Relaxed structures: I4/mmm TiAl3(112) on C2/m In2Ge2O7(110)

4 cells of TiAl3(112) on 4 of In2Ge2O7(110), with [1-10] along [1-14]; the film is strained by +4.4% and −4.9% in the plane and +0.0% along its normal. The learned potential PET-MAD placed the film on the substrate, for up to three pairs of terminations. DFT then relaxed up to 6 Å on each side of the interface, with the rest of the substrate held and the rest of the film rigid, and the same atoms of each slab alone.

The interface (72 Al, 32 Ge, 32 In, 112 O and 24 Ti atoms), relaxed in r2SCAN+rVV10:
272
Lattice="9.163 5.485 0 -1.428 10.9699 0 0 0 48" pbc="T T F"
O -0.174 2.613 7.291
O -0.888 8.098 7.291
O 4.051 8.098 7.291
O 3.337 13.583 7.291
O 2.256 5.627 7.55
O 7.194 5.627 7.55
O 1.542 11.112 7.55
O 6.48 11.112 7.55
In 1.258 3.894 8.072
In 6.196 3.894 8.072
In 0.544 9.379 8.072
In 5.482 9.379 8.072
Ge 3.08 7 8.271
Ge 8.019 7 8.271
Ge 2.366 12.485 8.271
Ge 7.305 12.485 8.271
O 2.626 2.593 9.096
O 1.912 8.078 9.096
O 6.85 8.078 9.096
O 6.136 13.563 9.096
O -0.031 0.961 9.507
O -0.745 6.446 9.507
O 4.193 6.446 9.507
O 3.479 11.931 9.507
O 0.613 4.074 10.043
O 5.552 4.074 10.043
O -0.101 9.559 10.043
O 4.838 9.559 10.043
Ge -0.31 5.358 10.794
Ge 4.629 5.358 10.794
Ge -1.024 10.843 10.794
Ge 3.915 10.843 10.794
In 2.067 2.867 11.166
In 1.353 8.352 11.166
In 6.291 8.352 11.166
In 5.577 13.837 11.166
O 3.224 4.682 11.594
O 2.51 10.167 11.594
O 7.448 10.167 11.594
O 6.734 15.652 11.594
O 1.342 0.969 11.794
O 0.628 6.454 11.794
O 5.566 6.454 11.794
O 4.852 11.939 11.794
O 0.866 3.906 12.663
O 5.805 3.906 12.663
O 2.789 7.556 12.678
O 7.728 7.556 12.678
O 0.152 9.391 12.663
O 5.091 9.391 12.663
O 2.075 13.041 12.678
O 7.014 13.041 12.678
In 2.082 5.627 13.205
In 7.021 5.627 13.205
In 1.368 11.112 13.205
In 6.307 11.112 13.205
Ge 4.475 3.225 13.58
Ge 3.761 8.71 13.58
Ge 8.699 8.71 13.58
Ge 7.985 14.195 13.58
O 3.503 4.422 14.423
O 2.789 9.907 14.423
O 7.728 9.907 14.423
O 7.014 15.392 14.423
O 0.327 2.309 14.814
O -0.387 7.794 14.814
O 4.552 7.794 14.814
O 3.838 13.279 14.814
O 1.376 5.682 15.204
O 6.314 5.682 15.204
O 0.662 11.167 15.204
O 5.6 11.167 15.204
Ge 1.118 1.394 16.047
Ge 0.404 6.879 16.047
Ge 5.343 6.879 16.047
Ge 4.629 12.364 16.047
In 2.796 4.477 16.423
In 2.082 9.962 16.423
In 7.021 9.962 16.423
In 6.307 15.447 16.423
O 2.09 2.547 16.949
O 1.376 8.032 16.949
O 6.314 8.032 16.949
O 5.6 13.517 16.949
O 4.013 6.198 16.964
O 8.951 6.198 16.964
O 3.299 11.683 16.964
O 8.237 11.683 16.964
O 4.217 3.659 17.928
O 1.58 5.494 17.913
O 6.519 5.494 17.913
O 3.503 9.144 17.928
O 8.442 9.144 17.928
O 0.866 10.979 17.913
O 5.805 10.979 17.913
O 7.728 14.629 17.928
In 2.796 7.215 18.455
In 7.735 7.215 18.455
In 2.082 12.7 18.455
In 7.021 12.7 18.455
Ge 0.25 4.813 18.831
Ge 5.189 4.813 18.831
Ge -0.464 10.298 18.831
Ge 4.475 10.298 18.831
O -0.007 0.525 19.673
O -0.721 6.01 19.673
O 4.217 6.01 19.673
O 3.503 11.495 19.673
O 1.041 3.897 20.064
O 5.98 3.897 20.064
O 0.327 9.382 20.064
O 5.266 9.382 20.064
O 2.804 1.784 20.454
O 2.09 7.269 20.454
O 7.028 7.269 20.454
O 6.314 12.754 20.454
Ge 1.832 2.982 21.297
Ge 1.118 8.467 21.297
Ge 6.057 8.467 21.297
Ge 5.343 13.952 21.297
In 3.511 6.065 21.673
In 8.449 6.065 21.673
In 2.796 11.55 21.673
In 7.735 11.55 21.673
O 0.502 2.301 22.215
O 2.804 4.135 22.199
O -0.212 7.786 22.215
O 4.726 7.786 22.215
O 2.09 9.62 22.199
O 7.028 9.62 22.199
O 4.013 13.271 22.215
O 6.314 15.105 22.199
O -0.687 10.743 22.934
O 0.022 5.238 23.172
O 4.271 10.737 23.226
O 1.641 12.557 23.208
O 4.886 5.327 23.279
O 6.625 12.496 23.293
O 2.388 6.954 23.374
O 7.28 6.967 23.377
In 4.256 3.352 23.679
In 3.513 8.808 23.691
In 8.422 8.807 23.669
In 7.805 14.334 23.683
Ge 1.594 0.964 23.899
Ge 5.226 11.889 24.136
Ge 0.956 6.329 24.171
Ge 5.851 6.429 24.259
O 0.717 2.16 24.826
O 4.269 13.181 24.834
O 0.045 7.639 24.896
O 4.985 7.793 24.996
O 0.641 10.668 25
O 1.325 5.272 25.586
O 6.27 5.309 25.589
O 3.58 3.488 25.73
O 7.783 9.02 25.672
O 2.84 9.254 25.699
O 5.774 11.13 25.665
O 7.178 14.571 25.718
Ge 1.655 10.377 26.336
Ge 2.741 4.796 26.485
Ge 7.625 4.776 26.535
Ge 6.884 10.179 26.59
In 0.259 2.515 26.856
In 3.787 13.295 26.868
In -0.466 7.821 26.956
In 4.142 8.174 27.001
O 3.696 6.117 27.054
O 2.308 11.726 27.204
O 8.409 6.117 27.335
O 0.442 9.81 27.468
O 5.925 9.336 27.846
O 8.017 10.761 27.847
O 5.672 14.966 28.085
O 2.471 4.418 28.306
Ti 3.404 6.291 29.123
Al 2.718 11.603 29.059
Al 8.231 6.325 29.233
Ti 7.85 9.117 29.303
Ti 0.277 10.351 29.293
Al 5.189 10.405 29.334
Al 7.426 11.823 29.311
Al 3.789 3.47 29.419
Al 5.973 4.854 29.405
Ti 4.846 13.174 29.409
Al 7.154 14.434 29.417
Al 1.294 2.063 29.51
Al 1.056 4.771 29.472
Al 5.775 7.463 29.485
Al 0.751 7.553 29.464
Al 2.955 8.963 29.472
Ti 3.132 1.909 31.496
Ti 7.68 4.696 31.612
Ti 0.089 6.039 31.59
Al -0.239 8.749 31.637
Ti 4.691 8.771 31.618
Al 6.939 10.18 31.569
Al 4.322 11.515 31.644
Al 0.445 3.313 31.676
Al 5.437 3.267 31.694
Al 2.787 4.642 31.654
Al 5.043 6.049 31.695
Al 2.44 7.36 31.667
Al 7.363 7.423 31.682
Al 2.042 10.152 31.66
Al -0.57 11.462 31.682
Al 6.594 12.922 31.678
Ti -0.099 1.686 33.918
Al 2.195 3.057 33.916
Al -0.452 4.419 33.911
Ti 4.483 4.429 33.918
Al 1.826 5.808 33.929
Al 6.777 5.8 33.916
Al -0.809 7.171 33.916
Al 4.13 7.162 33.911
Ti 1.478 8.542 33.918
Al 6.407 8.551 33.929
Al -1.179 9.922 33.929
Al 3.772 9.913 33.916
Al 1.125 11.275 33.911
Ti 6.06 11.285 33.918
Al 3.403 12.665 33.929
Al 5.707 14.018 33.911
Al 1.684 1.496 36.21
Al 3.988 2.849 36.192
Ti 1.336 4.23 36.199
Al 6.265 4.238 36.21
Al 3.63 5.6 36.197
Al 8.569 5.591 36.192
Al 0.983 6.963 36.192
Ti 5.917 6.972 36.199
Al 8.211 8.343 36.197
Al 3.26 8.352 36.21
Al 0.625 9.714 36.197
Al 5.564 9.705 36.192
Ti 2.913 11.086 36.199
Al 7.842 11.094 36.21
Al 5.207 12.457 36.197
Ti 7.494 13.828 36.199
Al 0.43 5.342 38.441
Al 5.011 8.085 38.441
Al 2.007 12.198 38.441
Al 6.588 14.941 38.441
Al 0.772 2.596 38.462
Al 3.037 3.999 38.486
Al 5.353 5.338 38.462
Ti 2.711 6.737 38.491
Al 7.619 6.742 38.486
Al 0.032 8.113 38.486
Al 2.348 9.452 38.462
Ti 7.292 9.48 38.491
Ti -0.294 10.851 38.491
Al 4.614 10.856 38.486
Al 6.93 12.194 38.462
Ti 4.287 13.593 38.491
Ti 2.48 2.325 40.681
Al -0.092 3.757 40.748
Ti 7.062 5.067 40.681
Ti -0.525 6.438 40.681
Al 4.49 6.5 40.748
Ti 4.057 9.181 40.681
Al 1.485 10.613 40.748
Al 6.066 13.356 40.748
Al 0.082 1.091 40.784
Al 4.663 3.834 40.784
Al 2.09 5.16 40.754
Al 1.658 7.948 40.784
Al 6.672 7.902 40.754
Al -0.914 9.273 40.754
Al 6.24 10.69 40.784
Al 3.667 12.016 40.754

The strained slab of I4/mmm TiAl3(112) alone (72 Al and 24 Ti atoms), relaxed in r2SCAN+rVV10:
96
Lattice="9.163 5.485 0 -1.428 10.9699 0 0 0 25.6" pbc="T T F"
Al 1.173 4.828 6.988
Al 5.754 7.57 6.989
Al 2.749 11.684 6.988
Al 7.331 14.427 6.989
Al 1.341 2.171 7.073
Al 3.752 3.523 7.102
Al 5.922 4.913 7.073
Al 8.333 6.265 7.102
Al 0.747 7.637 7.101
Al 2.917 9.027 7.073
Al 5.328 10.379 7.102
Al 7.499 11.769 7.073
Ti 3.358 6.332 7.178
Ti 7.939 9.074 7.178
Ti 0.353 10.445 7.178
Ti 4.934 13.188 7.178
Ti 3.126 1.913 9.329
Ti 7.708 4.655 9.328
Ti 0.122 6.026 9.328
Ti 4.703 8.769 9.328
Al 0.818 0.566 9.403
Al 0.486 3.304 9.387
Al 5.399 3.309 9.403
Al 2.784 4.67 9.363
Al 5.067 6.046 9.387
Al 2.395 7.423 9.403
Al 7.366 7.412 9.363
Al -0.22 8.783 9.363
Al 2.062 10.16 9.387
Al 6.976 10.165 9.403
Al 4.361 11.526 9.363
Al 6.644 12.902 9.387
Ti -0.081 1.667 11.659
Al 2.213 3.038 11.657
Al -0.434 4.4 11.652
Ti 4.5 4.41 11.659
Al 1.844 5.789 11.67
Al 6.794 5.78 11.657
Al 4.147 7.143 11.652
Al -0.792 7.152 11.657
Ti 1.496 8.523 11.659
Al 6.425 8.532 11.67
Al -1.161 9.903 11.67
Al 3.79 9.894 11.657
Al 1.143 11.257 11.652
Ti 6.077 11.266 11.659
Al 3.42 12.646 11.67
Al 5.724 13.999 11.652
Al 4.005 2.83 13.932
Ti 1.353 4.211 13.94
Al 3.648 5.581 13.938
Al 8.587 5.572 13.932
Al 1 6.944 13.932
Ti 5.935 6.953 13.94
Al 8.229 8.324 13.938
Al 0.643 9.695 13.938
Al 5.582 9.686 13.932
Ti 2.93 11.067 13.94
Al 5.224 12.438 13.938
Ti 7.512 13.809 13.94
Al 1.701 1.477 13.951
Al 6.283 4.219 13.951
Al 3.278 8.333 13.951
Al 7.86 11.075 13.951
Al 0.789 2.577 16.202
Al 3.055 3.98 16.227
Al 0.448 5.323 16.182
Al 5.371 5.319 16.202
Ti 2.728 6.718 16.232
Al 7.636 6.723 16.227
Al 0.05 8.094 16.227
Al 5.029 8.066 16.182
Al 2.366 9.433 16.202
Ti 7.31 9.461 16.232
Ti -0.277 10.832 16.232
Al 4.631 10.837 16.227
Al 2.024 12.179 16.182
Al 6.948 12.175 16.202
Ti 4.305 13.574 16.232
Al 6.606 14.922 16.182
Ti 2.498 2.306 18.422
Ti 7.079 5.048 18.422
Ti -0.507 6.419 18.422
Ti 4.075 9.162 18.422
Al 0.099 1.073 18.525
Al -0.074 3.738 18.489
Al 4.681 3.815 18.525
Al 2.108 5.141 18.495
Al 4.507 6.481 18.489
Al 1.676 7.929 18.525
Al 6.69 7.883 18.495
Al -0.897 9.254 18.495
Al 1.502 10.594 18.489
Al 6.258 10.671 18.525
Al 3.685 11.997 18.495
Al 6.084 13.337 18.489
